Orthorhombic Ti3Nb3Si4 from first principles

This crystal was modelled from Ti3Ta3Si4 (Amm2; itself a constructed crystal) by replacing Ta by Nb.

How was it computed?
The geometry is from r2SCAN (our DFT code, 500 eV cutoff) under symmetry constraints. Values from PBEsol (our DFT code) follow a separate relaxation.

Computing times, on virtual CPUs of a shared AMD EPYC server
Method | k-points | One run
r2SCAN (our DFT code) | 10×5×5 | 85 s on 1 CPU
PBEsol (our DFT code) | 10×5×5 | 66 s on 1 CPU
SCAN (VASP) | 10×5×5 | not given
HSE06 (our DFT code) | 10×5×5 | 98 s on 6 CPUs
HISS (our DFT code) | 10×5×5 | 2 min on 6 CPUs
One run is the wall time to compute the 10-atom cell from scratch, at fixed geometry with those k-points, plus any analysis of its bands, orbitals and charges, which differs between methods.

The resistivity is only the part that phonons cause in a perfect, ordered crystal, by the Boltzmann equation with harmonic phonons and no thermal expansion. In tests, half of 74 compounds measured 1.1 to 2 times r2SCAN's value, or 1.2 to 2.1 times PBEsol's, in part from their defects. A quarter measured more, carbides often several times as much, and a few about a third less than was computed. The mean over directions is the inverse of the mean conductivity, and is near a polycrystal's value.

What does the calculation predict?
Formation energy (eV/atom): r2SCAN gives −0.796, PBEsol gives −0.814
Volume per atom (Å³): r2SCAN gives 15.49, PBEsol gives 15.19
Resistivity from phonons at 300 K (mean over directions), in μΩ cm: r2SCAN gives 27.8, PBEsol gives 27.2
Bulk modulus (GPa): PBEsol gives 179

It has no band gap in r2SCAN, and the states at the Fermi level are mainly Ti d and Nb d. It has none in HSE06 or HISS either.

What is known of its stability?
At 0 K, r2SCAN finds no imaginary vibration in a supercell of 160 atoms.

Where are the atoms?
Orthorhombic, Amm2 (No. 38), with a = 3.448 Å, b = 9.460 Å, c = 9.496 Å
Si 2b (1/2, 0, 0.800), 2b (1/2, 0, 0.551), 4e (1/2, 0.127, 0.171)
Ti 2a (0, 0, 0.001), 4d (0, 0.328, 0.173)
Nb 2a (0, 0, 0.346), 4e (1/2, 0.250, 0.423)